Relaxed point defects in Cu2HgSnTe2S2 (C2)

Each is one defect in a periodic cell, named by the atoms that it adds and removes. Nearby atoms may have rearranged, and its site needn't be the most stable one. Unless it was free, the lattice is the bulk crystal's, which may come from another functional.

One interstitial Sn atom (Cu12Hg6S12Sn7Te12, charge +1, atomic moments summing to 0.7 μB), relaxed in r2SCAN+rVV10:
49
Lattice="3.8661 -8.805 5.3031 3.8661 8.805 5.3031 -5.1954 0 10.564" pbc="T T T"
S 0.849 1.343 2.249
Cu 1.608 -3.099 3.682
Cu 1.614 2.785 3.987
Te -0.269 -1.524 4.682
Hg 3.856 5.806 5.373
Te 1.762 1.334 6.026
Te 1.597 -4.226 6.119
Cu -0.218 -0.089 6.864
Sn 4.427 -4.874 7.113
S 4.935 -1.6 7.301
S -1.854 1.422 7.261
S 4.648 4.336 7.354
Sn 2.615 -8.663 8.012
Sn 2.608 3.098 7.973
Sn 2.522 -2.245 8.15
S 0.534 4.334 8.485
S 0.135 -1.44 8.601
Cu -1.097 2.809 8.858
Cu -1.37 -3.044 8.976
Cu 5.264 -0.128 8.95
Te 3.51 -4.326 10.035
Te -3.067 -1.404 10.006
Te 3.535 1.484 10.007
Hg 1.306 -5.928 10.531
Hg 1.237 -0.029 10.474
Hg 1.414 5.672 10.567
Te -0.92 -4.367 11.123
Te -0.959 1.551 11.13
Te 5.562 -1.39 11.201
Cu 3.806 -2.939 12.25
Cu -2.67 -0.048 12.174
Cu 3.751 2.785 12.222
S 2.154 -1.405 12.554
S 2.079 4.278 12.653
Sn 0.081 -2.588 13.027
Sn 0 -8.644 13.183
Sn 0.056 3.02 13.213
S -2.016 -1.512 13.768
S 4.44 1.401 13.848
S -1.943 4.292 13.874
Cu 2.761 -0.066 14.256
Hg -1.754 -5.169 14.679
Te 0.957 -4.339 15.01
Te 0.939 1.453 15.272
Hg -1.199 -0.224 15.913
Te 3.095 -1.496 16.407
Cu 1.377 -3.125 17.429
Cu 1.157 2.881 17.434
S 1.747 1.311 18.999

S in place of one Cu atom (Cu11Hg6S13Sn6Te12, charge +1), loosely relaxed in r2SCAN+rVV10:
48
Lattice="3.8661 -8.805 5.3031 3.8661 8.805 5.3031 -5.1954 0 10.564" pbc="T T T"
S 0.4 1.843 2.113
Cu 1.431 -3.059 3.733
Cu 1.412 3.032 3.786
Te -0.356 -1.395 4.669
Te 1.696 1.501 5.862
Te 1.619 -4.351 5.958
Cu -0.152 -0.021 6.853
S 4.649 -1.446 7.352
S -1.785 1.473 7.36
S 4.67 4.369 7.373
Sn 2.625 3.116 7.914
Sn 2.422 -8.607 7.96
Sn 2.602 -2.676 7.952
S 0.518 -1.439 8.498
S 0.606 4.419 8.468
Cu -1.041 -2.989 9.033
Cu 5.281 -0.01 8.988
Cu -0.989 2.899 8.955
Te 3.425 -4.303 10.043
Te 3.531 1.584 10.037
Te -2.872 -1.341 10.125
Hg 1.292 -6.068 10.521
Hg 1.337 -0.053 10.598
Hg 1.312 5.803 10.563
Te 5.616 -1.422 11.122
Te -0.855 1.536 11.119
Te -0.869 -4.408 11.177
Cu 3.807 -2.913 12.189
Cu 3.625 2.965 12.272
S -3.687 0.107 12.454
S 2.097 -1.497 12.665
S 2 4.475 12.718
Sn 0.105 -2.822 13.208
Sn -0.024 3.114 13.178
Sn 0.056 -8.607 13.254
S -1.982 -1.746 13.81
S 4.223 1.418 13.814
S -2.055 4.4 13.785
Cu 2.601 -0.073 14.35
Te 1.014 -4.386 15.311
Te 0.817 1.527 15.282
Hg -1.397 -5.686 15.488
Hg -1.355 -0.175 15.706
Hg -1.206 5.78 15.831
Te 2.978 -1.424 16.528
Cu 1.11 -2.943 17.498
Cu 1.131 2.892 17.453
S 1.795 1.406 19.043

Te in place of one Cu atom (Cu11Hg6S12Sn6Te13, charge +3), relaxed in r2SCAN+rVV10:
48
Lattice="3.8661 -8.805 5.3031 3.8661 8.805 5.3031 -5.1954 0 10.564" pbc="T T T"
Cu 1.417 -2.978 3.661
Cu 1.406 2.93 3.764
Te -0.305 -1.271 4.56
Hg 3.946 -0.087 5.456
Te 1.551 -4.306 5.88
Te 1.675 1.491 5.894
Cu -0.156 -0.053 6.879
S 4.174 -6.749 7.278
S -1.826 1.406 7.333
S 4.662 4.366 7.364
S 4.66 -1.507 7.461
Sn 2.439 -8.455 7.877
Sn 2.612 -2.788 7.929
Sn 2.616 3.119 7.928
S 0.524 -1.535 8.452
S 0.56 4.344 8.569
Cu -1.056 -3.111 8.9
Cu -1.159 2.913 8.866
Cu 5.219 -0.038 9.101
Te -2.844 -1.501 9.94
Te 3.468 -4.311 10.099
Te 3.407 1.538 10.068
Hg 1.304 -5.992 10.541
Hg 1.327 -0.248 10.522
Hg 1.34 5.944 10.468
Te -0.941 1.48 11.119
Te -0.91 -4.418 11.163
Te 5.596 -1.447 11.216
Cu 3.611 2.984 12.243
Cu 3.797 -2.981 12.294
S 1.93 4.443 12.573
S 2.141 -1.465 12.659
Te -3.029 0.282 12.75
Sn 0.182 -2.832 13.146
Sn -0.07 3.156 13.236
Sn -0.012 -8.63 13.252
S 4.257 1.489 13.82
S -2.102 4.4 13.807
S -1.84 -1.774 14.051
Cu 2.649 -0.034 14.325
Hg -1.471 -5.632 15.337
Te 0.955 -4.36 15.304
Te 0.86 1.539 15.261
Hg -1.242 5.805 15.853
Te 2.966 -1.418 16.483
Cu 1.134 -2.938 17.512
Cu 1.109 2.868 17.473
S 1.711 1.354 19.042

Te in place of one Cu atom (Cu11Hg6S12Sn6Te13, charge +1), loosely relaxed in r2SCAN+rVV10:
48
Lattice="3.8661 -8.805 5.3031 3.8661 8.805 5.3031 -5.1954 0 10.564" pbc="T T T"
Cu 1.478 -3.007 3.68
Cu 1.545 2.927 3.827
Te -0.285 -1.286 4.538
Hg 3.958 -0.032 5.603
Te 1.546 -4.336 5.887
Te 1.676 1.528 6.012
Cu -0.182 -0.07 6.841
S 4.125 -6.655 7.346
S -1.833 1.43 7.287
S 4.67 4.38 7.375
S 4.702 -1.585 7.475
Sn 2.487 -8.431 7.873
Sn 2.602 -2.803 7.954
Sn 2.605 3.181 7.991
S 0.461 -1.594 8.394
S 0.542 4.374 8.62
Cu -1.247 -3.041 8.837
Cu -1.163 2.895 8.861
Cu 5.237 -0.084 9.088
Te -2.891 -1.389 9.856
Te 3.4 1.475 10.021
Te 3.498 -4.292 10.122
Hg 1.301 -0.312 10.434
Hg 1.278 -5.894 10.536
Hg 1.405 5.93 10.591
Te -0.961 -4.344 11.12
Te -0.987 1.397 11.109
Te 5.59 -1.447 11.242
Cu 3.676 2.849 12.179
Cu 3.771 -2.974 12.317
S 1.988 4.321 12.548
S 2.094 -1.464 12.628
Te -2.944 0.479 12.973
Sn -0.023 -8.629 13.154
Sn 0.117 -2.801 13.154
Sn -0.074 3.12 13.167
S 4.279 1.467 13.845
S -2.042 4.424 13.823
S -1.835 -1.731 14.142
Cu 2.644 -0.036 14.267
Te 0.854 1.53 15.232
Te 0.926 -4.403 15.257
Hg -1.491 -5.719 15.356
Hg -1.191 5.877 15.882
Te 2.953 -1.44 16.407
Cu 1.109 2.885 17.429
Cu 1.176 -3.01 17.451
S 1.698 1.334 18.978

Te in place of one Cu atom (Cu11Hg6S12Sn6Te13, charge +2, atomic moments summing to 0.7 μB), loosely relaxed in r2SCAN+rVV10:
48
Lattice="3.8661 -8.805 5.3031 3.8661 8.805 5.3031 -5.1954 0 10.564" pbc="T T T"
Cu 1.465 -3.005 3.669
Cu 1.493 2.862 3.762
Te -0.288 -1.296 4.547
Hg 3.96 -0.06 5.55
Te 1.538 -4.344 5.875
Te 1.672 1.495 5.97
Cu -0.178 -0.085 6.857
S 4.089 -6.688 7.3
S -1.823 1.414 7.309
S 4.669 4.378 7.361
S 4.678 -1.557 7.471
Sn 2.44 -8.458 7.906
Sn 2.612 -2.819 7.926
Sn 2.612 3.164 7.958
S 0.518 -1.571 8.425
S 0.549 4.362 8.602
Cu -1.165 -3.029 8.895
Cu -1.167 2.91 8.865
Cu 5.217 -0.063 9.082
Te -2.887 -1.405 9.908
Te 3.401 1.506 10.032
Te 3.523 -4.312 10.105
Hg 1.327 -0.283 10.478
Hg 1.295 -5.923 10.553
Hg 1.383 5.92 10.56
Te -0.936 -4.369 11.141
Te -0.936 1.46 11.111
Te 5.594 -1.43 11.228
Cu 3.641 2.885 12.209
Cu 3.802 -2.975 12.309
S 2.115 -1.486 12.632
S 1.989 4.389 12.582
Te -2.992 0.475 12.886
Sn -0.018 -8.627 13.193
Sn 0.127 -2.805 13.16
Sn -0.047 3.153 13.194
S -2.064 4.398 13.824
S 4.254 1.474 13.855
S -1.858 -1.716 14.087
Cu 2.644 -0.064 14.291
Te 0.857 1.523 15.232
Hg -1.49 -5.673 15.297
Te 0.929 -4.378 15.286
Hg -1.21 5.862 15.873
Te 2.954 -1.445 16.447
Cu 1.108 2.881 17.425
Cu 1.152 -2.987 17.496
S 1.694 1.337 18.983

Te in place of one Hg atom (Cu12Hg5S12Sn6Te13, charge +2), loosely relaxed in r2SCAN+rVV10:
48
Lattice="3.8661 -8.805 5.3031 3.8661 8.805 5.3031 -5.1954 0 10.564" pbc="T T T"
S 0.874 1.455 2.454
Sn -1.235 0.14 2.773
Cu 1.46 -2.965 3.764
Cu 1.543 3.124 3.823
Te -0.347 -1.485 4.867
Hg 3.869 -0.066 5.31
Hg 3.867 5.825 5.313
Te 1.876 -4.466 5.805
Te 1.687 1.575 5.924
Cu -0.152 0.057 6.963
S 4.642 -1.479 7.379
S -1.883 1.463 7.37
S 4.53 4.476 7.419
Sn 2.606 -2.749 7.927
Sn 2.52 3.157 8.008
S 0.523 -1.496 8.462
S 0.439 4.431 8.482
Cu 5.24 0.049 8.934
Cu -1.201 -2.866 8.984
Cu -1.267 3.014 8.977
Te 3.466 -4.288 10.042
Te -3.024 -1.316 9.99
Te 3.441 1.536 10.045
Hg 1.275 -5.946 10.589
Hg 1.265 -0.14 10.59
Hg 1.272 5.732 10.596
Te -0.917 -4.289 11.125
Te -0.907 1.536 11.113
Te 5.563 -1.318 11.181
Cu 3.738 -2.868 12.188
Cu -2.71 0.052 12.233
Cu 3.815 3.002 12.182
S 2.02 -1.494 12.713
S 2.116 4.424 12.694
Sn -0.066 -2.741 13.244
Sn 0.027 3.155 13.164
S -2.101 -1.471 13.794
S 4.432 1.465 13.803
S -1.977 4.48 13.76
Cu 2.702 0.061 14.206
Te 0.856 1.57 15.24
Te 0.675 -4.446 15.35
Te -1.319 -6.816 15.861
Te 2.892 -1.483 16.306
Cu 1.006 3.12 17.34
Cu 1.087 -2.97 17.409
Sn 3.777 0.15 18.404
S 1.655 1.455 18.723

Te in place of one Hg atom (Cu12Hg5S12Sn6Te13, charge +1, atomic moments summing to 0.7 μB), relaxed in r2SCAN+rVV10:
48
Lattice="3.8661 -8.805 5.3031 3.8661 8.805 5.3031 -5.1954 0 10.564" pbc="T T T"
S 0.893 1.437 2.456
Sn -1.243 0.155 2.756
Cu 1.465 -2.959 3.762
Cu 1.531 3.113 3.83
Te -0.364 -1.488 4.84
Te 3.809 -6.882 5.345
Te 1.896 -4.463 5.812
Te 1.699 1.574 5.929
Cu -0.148 0.051 6.931
S 4.626 -1.491 7.372
S -1.859 1.48 7.367
S 4.557 4.476 7.41
Sn 2.582 -2.746 7.923
Sn 2.531 3.178 7.998
S 0.516 -1.481 8.465
S 0.436 4.415 8.48
Cu 5.224 0.007 8.946
Cu -1.206 -2.866 8.983
Cu -1.295 3.021 8.979
Te 3.453 -4.285 10.034
Te -3.03 -1.306 9.974
Te 3.454 1.548 10.036
Hg 1.268 -5.949 10.585
Hg 1.257 -0.11 10.578
Hg 1.268 5.715 10.595
Te -0.91 -4.276 11.134
Te -0.93 1.556 11.122
Te 5.553 -1.348 11.189
Cu 3.729 -2.879 12.191
Cu -2.696 0.024 12.235
Cu 3.842 3.005 12.182
S 2.032 -1.452 12.685
S 2.121 4.412 12.697
Sn -0.075 -8.616 13.092
Sn -0.016 -2.726 13.243
Sn 0.022 3.166 13.17
S -2.077 -1.487 13.795
S 4.422 1.465 13.802
S -1.997 4.476 13.757
Cu 2.702 0.055 14.246
Te 0.855 1.573 15.246
Te 0.684 -4.4 15.33
Hg -1.326 -0.075 15.866
Hg -1.325 5.827 15.869
Te 2.911 -1.476 16.343
Cu 1.088 -2.958 17.413
Cu 1.029 3.103 17.351
S 1.637 1.429 18.742

Cu in place of one S atom (Cu13Hg6S11Sn6Te12, charge +1), relaxed in r2SCAN+rVV10:
48
Lattice="3.8661 -8.805 5.3031 3.8661 8.805 5.3031 -5.1954 0 10.564" pbc="T T T"
Cu 1.375 -2.971 3.657
Cu 1.568 3.358 4.084
Te -0.377 -1.297 4.527
Hg 3.841 -0.048 5.293
Hg 3.853 -6.32 5.394
Hg 3.818 5.815 5.43
Te 1.627 1.549 5.85
Te 1.678 -4.318 5.91
Cu -0.212 -0.037 6.797
S 4.642 -1.459 7.356
S -1.847 1.441 7.372
S 4.626 4.334 7.398
Sn 2.744 -8.273 7.76
Cu 3.306 -5.698 7.806
Sn 2.527 -2.587 7.905
Sn 2.541 3.128 7.964
S 0.437 -1.417 8.472
S 0.491 4.379 8.544
Cu -1.161 -2.963 8.915
Cu -1.232 2.96 8.941
Cu 5.266 -0.045 8.991
Te -3.014 -1.474 9.947
Te 3.263 -4.315 10
Te 3.464 1.513 10.011
Hg 1.073 -6.189 10.587
Hg 1.246 -0.104 10.614
Hg 1.367 5.854 10.581
Te -0.954 -4.355 11.118
Te 5.536 -1.346 11.223
Te -0.937 1.588 11.161
Cu -2.11 -0.403 12.028
Cu 3.749 2.885 12.211
Cu 3.816 -2.875 12.345
S 2.053 4.381 12.626
S 2.002 -1.576 12.653
Sn -0.048 -8.625 13.219
Sn -0.023 -2.871 13.258
Sn -0.015 3.183 13.251
S 4.314 1.344 13.764
S -2.019 4.543 13.751
S -2.051 -1.595 13.853
Cu 2.635 -0.101 14.217
Te 0.862 1.505 15.256
Te 0.757 -4.471 15.362
Te 2.958 -1.416 16.423
Cu 1.108 -2.909 17.385
Cu 1.115 2.893 17.448
S 1.739 1.421 19.062

Cu in place of one S atom (Cu13Hg6S11Sn6Te12, charge -1), loosely relaxed in r2SCAN+rVV10:
48
Lattice="3.8661 -8.805 5.3031 3.8661 8.805 5.3031 -5.1954 0 10.564" pbc="T T T"
Cu 1.408 -2.957 3.659
Cu 1.518 3.26 3.881
Te -0.431 -1.359 4.521
Hg 3.763 -0.078 5.337
Hg 3.858 5.913 5.436
Te 1.568 1.584 5.818
Te 1.907 -4.54 5.857
Cu -0.281 -0.014 6.74
S -1.898 1.491 7.316
S 4.593 -1.474 7.376
S 4.63 4.377 7.374
Cu 3.254 -5.747 7.71
Sn 2.502 -8.239 7.838
Sn 2.461 -2.678 7.795
Sn 2.522 3.184 7.911
S 0.407 -1.422 8.389
S 0.44 4.39 8.503
Cu -1.22 -2.92 8.907
Cu 5.311 0.014 8.931
Cu -1.325 3.005 8.919
Te 3.266 -4.322 9.946
Te -3.032 -1.338 9.88
Te 3.493 1.577 9.947
Hg 1.047 -6.125 10.487
Hg 1.446 -0.228 10.46
Hg 1.27 5.895 10.53
Te -0.661 1.569 11.034
Te -1.004 -4.315 11.1
Te 5.492 -1.338 11.181
Cu -2.109 -0.271 11.981
Hg -3.681 1.864 12.14
Cu 3.743 2.973 12.174
Cu 3.768 -2.898 12.262
S 1.963 -1.567 12.605
S 2.039 4.434 12.599
Sn -0.177 -8.475 13.175
Sn -0.008 3.197 13.216
Sn -0.029 -2.874 13.258
S -2.057 -1.536 13.787
S 4.043 1.361 13.774
S -2.001 4.572 13.786
Cu 2.461 -0.152 14.287
Te 0.603 -4.516 15.327
Te 0.752 1.53 15.287
Te 2.852 -1.437 16.47
Cu 1.016 -2.99 17.382
Cu 1.112 2.881 17.492
S 1.742 1.557 19.196

Cu in place of one S atom (Cu13Hg6S11Sn6Te12, charge -3), loosely relaxed in r2SCAN+rVV10:
48
Lattice="3.8661 -8.805 5.3031 3.8661 8.805 5.3031 -5.1954 0 10.564" pbc="T T T"
Cu 1.11 1.361 2.676
Cu 1.515 -2.957 3.848
Cu 1.709 3.516 3.946
Te -0.587 -1.654 4.652
Te 1.403 1.324 5.139
Hg 3.77 -0.022 5.44
Hg 3.884 5.854 5.698
Te 1.912 -4.52 5.893
Cu -0.313 -0.093 6.669
S 4.585 -1.425 7.43
S -1.844 1.433 7.362
S 4.771 4.39 7.533
Sn 2.522 3.055 7.636
Sn 2.508 -2.724 7.876
Sn 2.591 -8.418 7.971
S 0.491 -1.375 8.39
S 0.373 4.341 8.443
Cu -1.321 2.956 8.947
Cu -1.139 -2.861 8.964
Cu 5.265 0.034 9.054
Te 3.363 -4.283 10.013
Te -3.021 -1.379 9.951
Te 3.47 1.655 9.993
Hg 1.25 -6.138 10.483
Hg 1.368 -0.026 10.487
Hg 1.157 5.547 10.513
Te -0.841 -4.311 11.109
Te -0.846 1.621 11.145
Te 5.499 -1.381 11.227
Cu -2.392 -0.109 12.068
Cu 3.655 -2.918 12.215
Cu 3.738 3.028 12.183
S 1.964 -1.443 12.607
S 2.032 4.432 12.717
Sn -0.107 -8.586 13.17
Sn -0.041 -2.733 13.226
Sn -0.033 3.211 13.282
S -2.066 -1.473 13.792
S 4.171 1.442 13.765
S -1.886 4.765 13.763
Cu 2.558 -0.033 14.262
Te 0.682 -4.368 15.278
Te 0.787 1.544 15.339
Hg -0.928 -6.688 16.297
Te 2.911 -1.412 16.389
Cu 1.025 -2.873 17.356
Cu 1.215 2.953 17.478
S 1.756 1.493 19.124

Cu in place of one S atom (Cu13Hg6S11Sn6Te12, charge -2, atomic moments summing to 0.7 μB), relaxed in r2SCAN+rVV10:
48
Lattice="3.8661 -8.805 5.3031 3.8661 8.805 5.3031 -5.1954 0 10.564" pbc="T T T"
Cu 1.11 1.377 2.723
Cu 1.475 -2.943 3.83
Cu 1.713 3.531 3.981
Te -0.6 -1.647 4.663
Te 1.396 1.35 5.213
Hg 3.78 -0.029 5.413
Hg 3.886 5.851 5.678
Te 1.9 -4.485 5.871
Cu -0.338 -0.104 6.696
S 4.588 -1.424 7.414
S -1.872 1.437 7.353
S 4.754 4.378 7.528
Sn 2.51 3.08 7.637
Sn 2.511 -2.716 7.858
Sn 2.645 -8.495 7.951
S 0.488 -1.384 8.397
S 0.368 4.337 8.434
Cu -1.338 2.965 8.936
Cu -1.142 -2.874 8.951
Cu 5.272 0.04 9.035
Te -3.022 -1.387 9.947
Te 3.441 1.635 9.949
Te 3.354 -4.26 10.006
Hg 1.243 -6.094 10.5
Hg 1.336 -0.038 10.51
Hg 1.163 5.518 10.523
Te -0.87 -4.313 11.109
Te -0.88 1.638 11.144
Te 5.493 -1.379 11.215
Cu -2.404 -0.108 12.063
Cu 3.649 -2.914 12.219
Cu 3.774 2.997 12.161
S 1.972 -1.44 12.629
S 2.058 4.398 12.709
Sn -0.107 -8.602 13.172
Sn -0.049 -2.738 13.234
Sn -0.023 3.207 13.289
S 4.282 1.438 13.744
S -2.089 -1.471 13.786
S -1.885 4.76 13.752
Cu 2.621 -0.008 14.249
Te 0.669 -4.38 15.285
Te 0.817 1.534 15.334
Hg -0.962 -6.638 16.345
Te 2.933 -1.413 16.382
Cu 1.035 -2.864 17.345
Cu 1.202 2.936 17.492
S 1.783 1.489 19.142

Cu in place of one Te atom (Cu13Hg6S12Sn6Te11, charge +1), relaxed in r2SCAN+rVV10:
48
Lattice="3.8661 -8.805 5.3031 3.8661 8.805 5.3031 -5.1954 0 10.564" pbc="T T T"
S 0.615 1.396 1.988
Cu 1.442 2.806 3.512
Cu 1.421 -2.906 3.716
Te -0.427 -1.404 4.706
Hg 3.758 -5.882 5.235
Hg 3.711 -0.096 5.342
Te 1.496 1.692 5.829
Te 1.687 -4.254 6.002
Cu -0.149 -0.077 6.963
S -1.799 1.462 7.332
S 4.543 -1.5 7.374
S 4.716 4.419 7.393
Sn 2.613 3.197 7.912
Sn 2.743 -3.016 8.303
S 0.623 -1.593 8.505
S 0.487 4.38 8.467
Cu 5.264 0.001 8.893
Cu -1.127 -2.969 9.007
Cu -1.202 2.912 8.962
Te -2.98 -1.404 9.958
Te 3.465 1.57 9.98
Cu 3.94 -4.335 10.222
Hg 1.735 -5.664 10.493
Hg 1.229 -0.045 10.451
Hg 1.277 5.746 10.634
Te -0.764 -4.42 11.131
Te 5.442 -1.507 11.056
Te -0.964 1.552 11.159
Cu -2.812 0.023 12.144
Cu 3.752 2.94 12.222
Cu 3.676 -2.855 12.363
S 1.981 -1.409 12.624
S 2.025 4.371 12.704
Sn -0.013 -8.576 13.188
Sn -0.056 -2.708 13.211
Sn 6.296 0.12 13.231
Sn -0.088 3.169 13.236
S -2.119 -1.448 13.744
S -2.224 4.426 13.775
S 4.378 1.511 13.873
Cu 2.671 0.031 14.287
Te 0.842 -4.331 15.267
Te 0.78 1.505 15.285
Hg -1.291 5.784 15.885
Te 2.94 -1.407 16.446
Cu 1.08 -2.889 17.445
Cu 1.165 2.916 17.413
S 1.771 1.449 19.055

Cu in place of one Te atom (Cu13Hg6S12Sn6Te11, charge -1), loosely relaxed in r2SCAN+rVV10:
48
Lattice="3.8661 -8.805 5.3031 3.8661 8.805 5.3031 -5.1954 0 10.564" pbc="T T T"
S 0.946 1.48 2.039
Cu 1.619 2.815 3.624
Cu 1.416 -2.874 3.712
Te -0.446 -1.308 4.587
Hg 3.724 -0.032 5.337
Hg 3.772 -5.985 5.401
Hg 3.988 5.904 5.534
Te 1.72 -4.231 5.916
Te 1.511 1.699 5.883
Cu -0.128 -0.086 6.873
S 4.412 -1.478 7.321
S -1.792 1.424 7.432
S 4.743 4.373 7.44
Sn 2.506 -8.501 7.659
Sn 2.601 3.211 7.943
Sn 2.7 -3.104 8.328
S 0.624 -1.573 8.425
S 0.505 4.411 8.538
Cu -1.11 -2.932 8.939
Cu 5.23 -0.008 8.861
Cu -1.179 2.952 9.003
Cu 4.582 -3.915 9.924
Te -2.908 -1.381 9.995
Te 3.495 1.559 9.992
Hg 1.303 -0.145 10.401
Hg 1.077 -6.371 10.673
Hg 1.317 5.883 10.658
Te 5.374 -1.689 10.888
Te -0.784 -4.316 11.132
Te -0.767 1.594 11.151
Cu -2.555 0.066 12.142
Cu 3.748 3.036 12.145
Cu 3.739 -2.858 12.399
S 2.007 -1.45 12.625
S 2.047 4.426 12.672
Sn -0.068 -8.621 13.257
Sn -0.031 -2.703 13.266
Sn -0.128 3.329 13.253
S -2.095 -1.438 13.748
S 4.212 1.559 13.776
S -2.309 4.611 13.914
Cu 2.63 0.011 14.264
Te 0.759 1.556 15.244
Te 0.835 -4.353 15.307
Te 2.873 -1.387 16.459
Cu 1.224 2.918 17.419
Cu 0.959 -2.886 17.467
S 1.756 1.452 19.081

Cu in place of one Te atom (Cu13Hg6S12Sn6Te11, charge -3), loosely relaxed in r2SCAN+rVV10:
48
Lattice="3.8661 -8.805 5.3031 3.8661 8.805 5.3031 -5.1954 0 10.564" pbc="T T T"
S 0.631 1.3 1.969
S 2.167 4.621 3.391
Cu 1.228 2.645 3.618
Cu 1.429 -2.956 3.666
Te -0.427 -1.417 4.657
Te 1.769 -4.267 5.892
Te 1.523 1.563 5.88
Cu -0.234 -0.057 6.906
S 4.461 -1.289 7.181
S 4.719 4.358 7.345
S -1.857 1.459 7.376
Sn 2.593 3.174 7.905
Sn 2.696 -2.828 8.199
S 0.521 -1.497 8.456
S 0.547 4.396 8.609
Cu 5.233 -0.018 8.884
Cu -1.062 -3.046 9.034
Cu -1.145 2.868 9.029
Cu 4.246 -3.872 9.994
Te -2.965 -1.485 9.959
Te 3.466 1.521 9.966
Hg 1.138 -0.028 10.47
Hg 1.354 5.702 10.815
Te 5.478 -1.577 11.039
Hg 2.282 -4.997 11.075
Te -0.71 -4.472 11.177
Te -0.883 1.653 11.317
Cu -2.725 0.005 12.096
Cu 3.946 2.803 12.174
Cu 3.673 -2.971 12.308
S 2 -1.453 12.635
S 2.32 4.289 12.68
Sn 0.009 -8.628 13.196
Sn -0.063 -2.724 13.2
Sn 6.245 0.096 13.191
Sn -0.065 3.632 13.345
S -2.119 -1.464 13.724
S 4.416 1.488 13.92
Cu 2.726 0.001 14.239
Te 0.883 1.579 15.159
Te 0.889 -4.323 15.269
Hg -1.379 0.13 15.712
Hg -1.244 5.57 15.673
Hg -1.35 -5.948 15.812
Te 2.925 -1.481 16.461
Cu 0.866 -2.854 17.417
Cu 1.185 2.848 17.393
S 1.795 1.399 19.063

Cu in place of one Sn atom (Cu13Hg6S12Sn5Te12, charge -3), loosely relaxed in r2SCAN+rVV10:
48
Lattice="3.8661 -8.805 5.3031 3.8661 8.805 5.3031 -5.1954 0 10.564" pbc="T T T"
S 0.69 1.36 2.195
Cu 1.329 -2.865 3.711
Cu 1.4 2.906 3.678
Te -0.477 -1.24 4.531
Hg 3.862 -0.116 5.338
Hg 3.707 5.866 5.337
Hg 3.843 -6.125 5.533
Te 1.673 -4.325 5.853
Te 1.663 1.533 5.9
Cu -0.198 -0.056 6.803
S 4.643 -1.481 7.433
S -1.826 1.478 7.36
S 4.665 4.424 7.389
Cu 2.565 -8.44 7.946
Sn 2.569 -2.748 7.945
Sn 2.571 3.197 7.943
S 0.496 -1.478 8.458
S 0.479 4.423 8.508
Cu -1.186 -2.942 8.969
Cu -1.188 2.944 8.988
Cu 5.331 -0.062 9.09
Te 3.458 -4.322 10.035
Te -3.016 -1.403 9.975
Te 3.472 1.534 9.982
Hg 1.284 -6.113 10.356
Hg 1.275 -0.116 10.56
Hg 1.439 5.865 10.56
Te -0.867 -4.345 11.16
Te -0.923 1.522 11.173
Te 5.614 -1.24 11.363
Cu 3.809 -2.873 12.181
Cu -2.808 -0.013 12.196
Cu 3.734 2.902 12.207
S 2.058 -1.474 12.67
S 2.039 4.381 12.668
Sn -0.026 -8.575 13.223
Sn -0.028 -2.694 13.228
Sn -0.028 3.158 13.23
S 4.446 1.361 13.695
S -2.112 -1.47 13.785
S -2.097 4.378 13.791
Cu 2.751 -0.013 14.257
Te 0.8 -4.347 15.293
Te 0.868 1.524 15.282
Te 2.958 -1.41 16.474
Cu 1.127 -2.952 17.484
Cu 1.129 2.934 17.471
S 1.769 1.467 19.096

Cu in place of one Sn atom (Cu13Hg6S12Sn5Te12, charge -2, atomic moments summing to 0.8 μB), loosely relaxed in r2SCAN+rVV10:
48
Lattice="3.8661 -8.805 5.3031 3.8661 8.805 5.3031 -5.1954 0 10.564" pbc="T T T"
S 0.694 1.345 2.178
Cu 1.34 -2.876 3.71
Cu 1.399 2.889 3.677
Te -0.442 -1.222 4.536
Hg 3.865 -0.11 5.332
Hg 3.709 5.881 5.326
Hg 3.848 -6.11 5.51
Te 1.665 -4.311 5.867
Te 1.662 1.531 5.899
Cu -0.191 -0.056 6.82
S 4.644 -1.483 7.42
S -1.833 1.474 7.354
S 4.656 4.427 7.383
Cu 2.567 -8.418 7.947
Sn 2.57 -2.727 7.946
Sn 2.569 3.196 7.947
S 0.496 -1.479 8.468
S 0.487 4.429 8.518
Cu -1.181 -2.952 8.978
Cu -1.18 2.944 8.98
Cu 5.323 -0.061 9.072
Te 3.461 -4.314 10.022
Te -3.01 -1.414 9.986
Te 3.471 1.53 9.983
Hg 1.28 -6.103 10.384
Hg 1.273 -0.113 10.569
Hg 1.429 5.889 10.569
Te -0.863 -4.362 11.16
Te -0.92 1.525 11.169
Te 5.591 -1.227 11.355
Cu 3.803 -2.884 12.179
Cu -2.785 -0.008 12.197
Cu 3.733 2.89 12.21
S 2.054 -1.482 12.674
S 2.047 4.383 12.662
Sn -0.028 -8.573 13.228
Sn -0.026 -2.723 13.227
Sn -0.031 3.16 13.225
S 4.446 1.35 13.714
S -2.102 -1.478 13.783
S -2.106 4.377 13.792
Cu 2.732 -0.005 14.255
Te 0.798 -4.363 15.291
Te 0.863 1.529 15.28
Te 2.95 -1.416 16.465
Cu 1.122 -2.964 17.472
Cu 1.119 2.934 17.479
S 1.772 1.466 19.104
